Relaxed structures from a DFT study of an O vacancy holding one H in amorphous Ga-Zn oxide (Ga:Zn = 1:5)

They can include metastable forms and reference structures, such as a clean host or a free molecule. Learned potentials proposed many of the starting structures, and made any amorphous part.

A periodic cell (Ga12HO77Zn60, charge +1), relaxed in r2SCAN:
150
Lattice="12.4148 0 0 0 12.4148 0 0 0 12.4148" pbc="T T T"
O 12.371 0.764 0.017
Zn 11.052 8.341 0.225
Ga 0.447 11.419 0.292
Zn 9.121 6.091 0.764
Zn 10.757 1.45 0.881
O 9.268 7.997 1.045
O 1.615 4.89 1.075
Zn 7.604 9.421 1.117
Zn 5.447 0.211 1.239
O 4.56 5.329 1.223
O 0.113 7.886 1.323
O 10.924 5.121 1.394
O 5.987 8.233 1.358
O 3.603 0.532 1.472
Zn 6.806 3.301 1.64
O 7.621 5.167 1.593
O 9.779 12.208 1.551
Zn 0.284 6.105 1.793
O 6.402 10.997 1.797
Zn 6.074 6.389 1.938
O 6.858 1.397 1.965
O 0.681 11.196 2.138
Ga 3.034 5.028 2.226
Zn 0.506 9.269 2.54
Zn 7.916 12.106 2.482
O 11.439 2.115 2.621
Zn 2.786 11.664 2.611
Ga 11.182 3.964 2.833
Zn 5.366 9.7 2.819
Zn 9.417 8.297 2.969
Zn 0.284 0.604 3.099
O 2.462 6.448 3.238
O 8.575 10.191 3.176
Zn 10.375 11.096 3.227
O 3.546 10.055 3.323
O 3.617 3.677 3.352
Zn 8.235 4.881 3.462
O 11.027 9.281 3.504
O 6.66 3.692 3.72
O 0.155 4.769 3.684
O 2.023 0.647 3.82
O 5.375 6.16 3.835
Zn 6.606 1.71 3.94
O 9.712 3.708 3.946
O 8.566 6.768 3.922
Zn 10.082 1.557 4.003
Ga 3.093 2.06 4.216
Zn 3.828 7.27 4.222
O 8.335 0.828 4.315
O 1.06 8.619 4.343
Ga 5.068 4.34 4.386
O 11.312 12.363 4.39
Zn 0.923 6.496 4.493
O 6.179 8.977 4.531
O 4.824 1.574 4.642
Zn 6.808 7.148 4.795
Zn 2.567 9.711 4.917
Zn 7.882 9.902 4.959
Ga 11.806 8.861 5.122
Zn 0.504 3.775 5.355
O 11.542 7.08 5.407
Zn 9.609 6.869 5.581
O 2.121 2.768 5.65
Zn 9.822 3.763 5.939
O 3.566 8.174 5.874
Zn 0.056 11.785 5.894
O 4.6 4.349 6.131
Zn 5.126 9.322 6.15
O 1.308 5.517 6.221
O 8.865 8.56 6.199
Zn 8.385 0.656 6.266
O 11.442 2.845 6.279
Zn 4.949 0.97 6.428
O 1.762 10.653 6.406
H 8.272 3.364 6.455
O 11.549 10.044 6.513
O 8.099 11.089 6.496
O 5.056 11.265 6.532
O 6.906 6.414 6.592
Zn 2.807 4.312 6.891
O 9.903 5.495 6.895
Zn 11.957 6.175 7.136
Zn 2.497 7.054 7.096
O 6.713 1.078 7.217
Zn 9.701 10.033 7.194
Zn 1.808 1.713 7.311
Zn 8.073 4.925 7.258
O 0.328 0.508 7.391
Zn 3.231 11.335 7.407
Zn 5.391 5.503 7.471
O 3.46 0.843 7.637
Zn 7.617 7.958 7.605
Ga 6.587 11.279 7.614
O 9.704 0.72 7.686
Ga 11.306 1.583 7.67
Zn 0.75 9.624 7.733
O 6.172 9.252 7.827
O 0.84 7.662 7.885
O 3.713 6.046 8.212
O 1.858 3.431 8.422
Zn 6.71 2.509 8.542
O 6.785 4.574 8.651
O 11.73 5.797 9.068
O 9.706 10.045 9.142
Zn 0.151 4.05 9.184
Zn 9.05 12.009 9.16
O 3.732 10.912 9.275
O 7.179 11.57 9.313
O 11.526 2.316 9.388
O 8.327 7.332 9.359
Zn 5.02 9.401 9.395
Zn 4.025 0.435 9.545
O 5.018 2.168 9.563
Zn 3.267 2.988 9.712
Ga 0.374 7.403 9.737
O 0.718 9.476 9.686
Zn 7.043 6.027 9.93
Zn 10.03 6.464 9.866
Zn 3.526 6.619 10.023
O 7.935 2.297 10.127
Zn 8.244 9.202 10.195
Zn 11.301 9.848 10.2
Zn 9.855 1.894 10.389
Zn 2.466 9.922 10.542
O 2.435 1.369 10.595
O 3.787 8.442 10.645
O 1.647 6.505 10.717
O 11.196 7.844 10.718
O 10.012 0.023 10.777
O 6.39 9.229 10.79
Zn 0.538 1.747 10.862
Zn 6.228 1.749 11.061
O 3.392 4.411 11.074
O 5.556 6.256 11.073
O 0.312 3.831 11.209
Zn 6.582 11.147 11.166
O 9.311 5.325 11.334
Zn 8.197 3.727 11.449
O 5.389 0.132 11.63
Ga 1.711 4.935 11.674
Zn 5.28 8.109 11.946
Zn 11.011 4.266 12.011
Ga 4.976 4.737 11.958
O 8.345 10.372 11.975
O 2.063 11.08 11.985
Zn 3.042 0.379 12.116
O 6.3 3.458 12.137
O 9.837 2.736 12.215
O 11.364 10.353 12.183
Ga 9.799 11.426 12.264

A periodic cell (Ga12HO77Zn60, charge +1), relaxed in HSE06:
150
Lattice="12.4148 0 0 0 12.4148 0 0 0 12.4148" pbc="T T T"
O 12.366 0.756 0.011
Zn 11.06 8.343 0.226
Ga 0.443 11.418 0.293
Zn 9.115 6.089 0.758
Zn 10.758 1.446 0.88
O 9.277 7.991 1.046
O 1.627 4.89 1.069
Zn 7.595 9.426 1.112
Zn 5.457 0.216 1.243
O 4.565 5.317 1.228
O 0.123 7.881 1.317
O 10.931 5.115 1.391
O 5.984 8.236 1.359
O 3.611 0.526 1.471
O 9.778 12.207 1.544
O 7.622 5.17 1.596
Zn 6.776 3.31 1.651
Zn 0.287 6.097 1.782
O 6.412 11.002 1.81
Zn 6.071 6.392 1.937
O 6.858 1.406 1.98
O 0.678 11.193 2.131
Ga 3.037 5.024 2.225
Zn 0.518 9.26 2.536
Zn 7.921 12.116 2.488
O 11.438 2.122 2.614
Zn 2.791 11.671 2.617
Ga 11.181 3.964 2.83
Zn 5.366 9.71 2.824
Zn 9.419 8.299 2.964
Zn 0.287 0.604 3.095
O 2.461 6.436 3.236
O 8.588 10.191 3.186
Zn 10.383 11.09 3.224
O 3.544 10.057 3.329
O 3.622 3.679 3.351
Zn 8.238 4.879 3.459
O 11.035 9.277 3.499
O 6.653 3.705 3.723
O 0.146 4.771 3.681
O 2.025 0.666 3.806
O 5.373 6.168 3.834
Zn 6.613 1.727 3.948
O 9.718 3.71 3.942
O 8.568 6.768 3.926
Zn 10.089 1.555 3.999
Ga 3.101 2.063 4.216
Zn 3.823 7.272 4.213
O 8.342 0.834 4.324
O 1.06 8.61 4.34
Ga 5.065 4.353 4.383
O 11.319 12.364 4.383
Zn 0.924 6.488 4.498
O 6.183 8.98 4.536
O 4.823 1.568 4.642
Zn 6.811 7.15 4.792
Zn 2.56 9.702 4.921
Zn 7.884 9.901 4.963
Ga 11.81 8.856 5.11
Zn 0.507 3.772 5.349
O 11.539 7.087 5.413
O 2.121 2.768 5.642
Zn 9.609 6.873 5.585
Zn 9.837 3.78 5.935
O 3.565 8.174 5.868
Zn 0.049 11.782 5.905
O 4.59 4.359 6.119
O 1.308 5.516 6.22
O 8.86 8.557 6.204
Zn 5.133 9.309 6.154
Zn 8.378 0.648 6.277
O 11.445 2.852 6.288
Zn 4.953 0.948 6.421
H 8.262 3.364 6.431
O 1.761 10.648 6.412
O 11.549 10.035 6.498
O 8.101 11.084 6.504
O 5.058 11.253 6.541
O 6.895 6.417 6.589
Zn 2.8 4.307 6.883
O 9.889 5.497 6.897
Zn 11.963 6.188 7.137
Zn 2.502 7.053 7.098
O 6.708 1.072 7.217
Zn 8.059 4.926 7.247
Zn 9.705 10.019 7.193
Zn 1.808 1.716 7.307
O 0.32 0.519 7.385
Zn 3.233 11.333 7.409
Zn 5.384 5.494 7.466
O 3.455 0.838 7.625
Zn 7.61 7.952 7.604
Ga 6.59 11.264 7.613
O 9.708 0.728 7.692
Ga 11.305 1.59 7.673
Zn 0.742 9.616 7.727
O 6.17 9.248 7.835
O 0.845 7.659 7.891
O 3.718 6.059 8.215
O 1.863 3.43 8.423
Zn 6.711 2.504 8.545
O 6.781 4.579 8.648
O 11.731 5.798 9.063
O 9.711 10.041 9.14
Zn 0.152 4.047 9.187
Zn 9.054 11.998 9.157
O 3.726 10.915 9.279
O 7.181 11.557 9.306
O 11.526 2.318 9.386
O 8.321 7.337 9.364
Zn 5.018 9.413 9.408
Zn 4.007 0.444 9.529
O 5.015 2.168 9.556
Zn 3.265 2.991 9.725
Ga 0.372 7.397 9.736
O 0.713 9.471 9.679
Zn 7.041 6.027 9.929
Zn 10.029 6.468 9.872
Zn 3.518 6.622 10.026
O 7.933 2.301 10.129
Zn 8.235 9.206 10.195
Zn 11.303 9.84 10.204
Zn 9.854 1.888 10.386
Zn 2.458 9.92 10.54
O 2.443 1.371 10.604
O 3.78 8.44 10.646
O 1.639 6.499 10.717
O 11.203 7.84 10.717
O 9.996 0.023 10.782
O 6.382 9.244 10.804
Zn 0.545 1.748 10.868
Zn 6.214 1.766 11.057
O 3.397 4.419 11.08
O 5.563 6.256 11.085
O 0.319 3.834 11.21
Zn 6.592 11.16 11.163
O 9.304 5.321 11.331
Zn 8.203 3.709 11.465
O 5.407 0.142 11.642
Ga 1.715 4.935 11.673
Zn 5.273 8.114 11.944
Zn 11.01 4.265 12.01
Ga 4.978 4.744 11.96
O 8.351 10.369 11.976
O 2.052 11.078 11.982
Zn 3.048 0.362 12.12
O 6.297 3.466 12.143
O 9.846 2.734 12.209
O 11.361 10.357 12.181
Ga 9.797 11.423 12.262

A periodic cell (Ga12HO77Zn60, charge +1), relaxed in r2SCAN:
150
Lattice="12.4148 0 0 0 12.4148 0 0 0 12.4148" pbc="T T T"
O 12.311 0.755 0.132
Zn 11.047 8.3 0.199
Ga 0.423 11.397 0.302
Zn 9.129 6.047 0.748
Zn 10.652 1.451 0.954
O 1.651 4.859 0.982
O 9.272 7.96 1.015
O 4.599 5.298 1.227
Zn 7.608 9.458 1.235
Zn 5.425 0.287 1.34
O 10.935 5.121 1.306
O 0.132 7.91 1.277
O 5.976 8.253 1.38
O 3.567 0.555 1.484
O 7.632 5.172 1.632
O 9.731 12.187 1.569
Zn 6.8 3.344 1.669
Zn 0.332 6.122 1.716
O 6.374 11.05 1.837
O 6.841 1.456 1.998
Zn 6.085 6.397 1.952
O 0.682 11.179 2.132
Ga 3.035 5.053 2.184
Zn 0.453 9.27 2.539
Zn 7.883 12.143 2.536
O 11.397 2.152 2.644
Zn 2.743 11.705 2.632
Ga 11.237 4.026 2.803
Zn 5.333 9.729 2.815
Zn 9.43 8.222 2.944
Zn 0.23 0.619 3.066
O 2.533 6.584 3.058
O 8.549 10.114 3.119
Zn 10.331 11.071 3.237
O 3.525 10.099 3.325
O 3.596 3.729 3.363
O 0.283 4.947 3.44
Zn 8.271 4.889 3.529
O 10.992 9.245 3.519
O 1.963 0.689 3.821
O 6.684 3.71 3.78
O 5.374 6.159 3.846
Zn 6.592 1.736 4.015
Zn 9.968 1.671 4.037
O 9.816 3.83 3.977
O 8.555 6.793 3.967
Ga 3.067 2.086 4.198
Zn 3.848 7.317 4.165
O 8.297 0.758 4.293
O 11.313 12.313 4.342
Ga 5.067 4.347 4.401
Zn 1.012 6.638 4.354
O 1.002 8.654 4.358
O 6.17 8.971 4.499
O 4.775 1.561 4.631
Zn 6.791 7.135 4.812
Zn 2.521 9.749 4.893
Zn 7.906 9.821 4.924
Ga 11.732 8.838 5.16
Zn 0.651 4.084 5.282
O 11.518 7.053 5.475
O 2.094 2.853 5.608
H 11.47 1.868 5.711
Zn 9.584 6.879 5.663
Zn 10.772 4.109 5.832
O 3.582 8.258 5.802
Zn 0.053 11.752 5.833
O 10.579 2.082 6.043
O 1.674 5.735 6.015
Zn 5.111 9.395 6.063
O 4.655 4.315 6.163
Zn 8.309 0.548 6.281
O 8.913 8.611 6.266
O 1.721 10.675 6.4
Zn 4.997 1.07 6.472
O 11.521 10.053 6.532
O 7.908 11.025 6.457
O 6.852 6.494 6.636
O 5.033 11.327 6.558
O 9.596 5.268 6.719
O 6.812 1.577 6.922
Zn 2.858 4.342 6.895
Zn 12.263 6.073 7.024
Zn 2.623 7.165 7.083
O 0.224 0.638 7.245
Zn 9.672 10.241 7.238
Zn 1.742 1.791 7.252
Zn 7.988 5.003 7.43
Zn 3.195 11.39 7.36
Zn 5.358 5.566 7.46
O 3.409 0.9 7.585
Zn 7.635 8.007 7.626
O 9.662 0.087 7.71
Zn 0.713 9.603 7.708
Ga 6.498 11.05 7.661
Ga 11.027 1.271 7.774
O 6.066 9.181 7.837
O 0.906 7.646 7.869
O 3.718 6.087 8.245
O 1.839 3.47 8.399
Zn 6.695 2.547 8.547
O 6.707 4.592 8.7
O 11.709 5.781 8.935
O 11.119 2.472 9.126
Zn 0.026 3.941 9.072
O 9.569 9.983 9.219
O 3.661 10.907 9.243
O 6.918 11.713 9.292
O 8.31 7.287 9.364
Zn 4.918 9.366 9.417
Zn 8.823 11.901 9.37
Zn 3.999 0.426 9.474
O 5.006 2.128 9.527
Zn 3.273 2.993 9.653
Ga 0.334 7.369 9.677
O 0.638 9.462 9.656
Zn 10.031 6.401 9.815
Zn 7.018 6.036 9.999
O 7.873 2.25 10.137
Zn 3.502 6.618 10.058
Zn 11.222 9.798 10.189
Zn 8.227 9.065 10.333
Zn 9.809 1.885 10.434
Zn 2.377 9.903 10.508
O 2.522 1.395 10.651
O 1.594 6.485 10.681
O 11.17 7.787 10.69
O 3.722 8.447 10.698
O 9.928 0.017 10.83
O 6.338 9.215 10.769
O 3.398 4.43 11.011
Zn 6.17 1.72 11.066
O 0.291 3.75 11.13
O 5.526 6.278 11.11
Zn 6.498 11.106 11.206
Zn 0.808 1.823 11.303
O 9.271 5.289 11.287
Zn 8.149 3.7 11.443
Ga 1.691 4.907 11.589
O 5.339 0.111 11.697
O 2.014 11.104 11.924
Zn 10.982 4.229 11.971
Ga 4.958 4.728 11.953
Zn 5.244 8.123 11.987
O 8.285 10.348 12.007
Zn 3.206 0.238 12.08
O 6.274 3.445 12.132
O 9.792 2.724 12.231
O 11.333 10.342 12.174
Ga 9.758 11.388 12.303

A periodic cell (Ga12HO77Zn60, charge +1), relaxed in HSE06:
150
Lattice="12.4148 0 0 0 12.4148 0 0 0 12.4148" pbc="T T T"
O 12.314 0.749 0.126
Zn 11.059 8.299 0.201
Ga 0.423 11.397 0.303
Zn 9.13 6.04 0.742
Zn 10.66 1.445 0.951
O 1.665 4.861 0.977
O 9.288 7.947 1.014
O 4.604 5.287 1.232
Zn 7.601 9.473 1.245
Zn 5.433 0.291 1.339
O 10.938 5.108 1.303
O 0.142 7.901 1.275
O 5.974 8.262 1.382
O 3.576 0.551 1.484
O 7.629 5.178 1.631
O 9.73 12.185 1.561
Zn 6.766 3.359 1.675
Zn 0.332 6.109 1.707
Zn 6.082 6.405 1.949
O 6.383 11.061 1.858
O 6.836 1.471 2.003
O 0.68 11.174 2.127
Ga 3.038 5.052 2.183
Zn 0.465 9.26 2.534
Zn 7.888 12.163 2.535
O 11.395 2.156 2.638
Zn 2.743 11.713 2.634
Ga 11.237 4.024 2.805
Zn 5.331 9.744 2.825
Zn 9.436 8.222 2.937
Zn 0.233 0.624 3.07
O 2.535 6.573 3.062
O 8.558 10.106 3.121
Zn 10.34 11.066 3.228
O 3.521 10.105 3.333
O 3.603 3.732 3.36
O 0.275 4.953 3.431
Zn 8.273 4.892 3.52
O 11 9.244 3.515
O 1.967 0.709 3.805
O 6.676 3.724 3.782
O 5.375 6.169 3.845
Zn 9.973 1.67 4.039
Zn 6.593 1.751 4.012
O 9.811 3.826 3.964
O 8.557 6.794 3.969
Ga 3.077 2.091 4.196
Zn 3.846 7.315 4.165
O 8.296 0.763 4.292
O 11.316 12.312 4.337
Ga 5.064 4.362 4.397
Zn 1.012 6.626 4.359
O 1.002 8.645 4.354
O 6.172 8.977 4.506
O 4.776 1.555 4.628
Zn 6.795 7.142 4.808
Zn 2.513 9.74 4.897
Zn 7.906 9.826 4.925
Ga 11.737 8.835 5.148
Zn 0.645 4.077 5.283
O 11.515 7.062 5.48
O 2.1 2.853 5.598
H 11.451 1.868 5.726
Zn 9.586 6.879 5.663
Zn 10.748 4.101 5.833
O 3.581 8.261 5.8
Zn 0.042 11.751 5.844
O 10.559 2.072 6.049
O 1.675 5.737 6.019
Zn 5.117 9.382 6.074
O 4.648 4.325 6.152
Zn 8.309 0.548 6.285
O 8.905 8.607 6.267
O 1.721 10.675 6.404
Zn 5.003 1.054 6.462
O 11.521 10.043 6.52
O 7.914 11.025 6.463
O 6.835 6.5 6.632
O 5.039 11.318 6.567
O 9.591 5.274 6.725
O 6.813 1.577 6.926
Zn 2.848 4.336 6.876
Zn 12.265 6.086 7.026
Zn 2.626 7.16 7.082
O 0.215 0.656 7.233
Zn 1.747 1.793 7.242
Zn 9.675 10.222 7.239
Zn 7.968 5.015 7.401
Zn 3.199 11.389 7.36
Zn 5.35 5.553 7.463
O 3.408 0.895 7.576
Zn 7.628 8.001 7.626
O 9.669 0.087 7.713
Zn 0.708 9.598 7.704
Ga 6.506 11.041 7.66
Ga 11.024 1.274 7.776
O 6.066 9.183 7.845
O 0.913 7.648 7.877
O 3.73 6.113 8.252
O 1.846 3.467 8.397
Zn 6.69 2.543 8.554
O 6.709 4.592 8.691
O 11.713 5.782 8.937
O 11.121 2.463 9.132
Zn 0.026 3.937 9.069
O 9.572 9.97 9.219
O 3.654 10.909 9.244
O 6.93 11.7 9.287
O 8.304 7.285 9.366
Zn 4.916 9.381 9.429
Zn 8.837 11.882 9.361
Zn 3.976 0.436 9.463
O 5 2.129 9.525
Zn 3.268 2.996 9.669
Ga 0.334 7.364 9.675
O 0.635 9.462 9.65
Zn 10.031 6.405 9.822
Zn 7.016 6.028 9.994
O 7.87 2.249 10.14
Zn 3.493 6.626 10.062
Zn 11.226 9.792 10.196
Zn 8.219 9.062 10.336
Zn 9.801 1.872 10.431
Zn 2.37 9.903 10.51
O 2.529 1.393 10.663
O 1.588 6.484 10.684
O 11.178 7.784 10.689
O 3.719 8.45 10.702
O 9.918 0.01 10.835
O 6.333 9.228 10.776
O 3.401 4.439 11.017
Zn 6.155 1.734 11.063
O 0.301 3.752 11.132
O 5.537 6.28 11.121
Zn 6.51 11.118 11.198
Zn 0.812 1.825 11.307
O 9.266 5.281 11.283
Zn 8.156 3.679 11.459
Ga 1.694 4.909 11.588
O 5.35 0.116 11.703
O 2.009 11.101 11.928
Zn 10.982 4.223 11.971
Ga 4.96 4.738 11.955
Zn 5.243 8.131 11.985
O 8.287 10.345 12.012
Zn 3.215 0.222 12.087
O 6.271 3.455 12.133
O 9.802 2.716 12.224
O 11.333 10.345 12.175
Ga 9.757 11.381 12.302
